Relaxed crystal structures

ZnAl2GeN4 (Pc), relaxed in r2SCAN:
{"group": "Pn", "cell": {"a": 6.259, "b": 5.448, "c": 5.098, "beta": 90.06}, "sites": [["Ge", "2a", 0.125, 0.8352, 0], ["Zn", "2a", 0.3752, 0.3352, -0.0018], ["Al", "2a", 0.6259, 0.8371, -0.0016], ["Al", "2a", 0.8759, 0.3289, -0.002], ["N", "2a", 0.1389, 0.8403, 0.3657], ["N", "2a", 0.3777, 0.3375, 0.4013], ["N", "2a", 0.6117, 0.8461, 0.3689], ["N", "2a", 0.873, 0.3101, 0.3686]]}
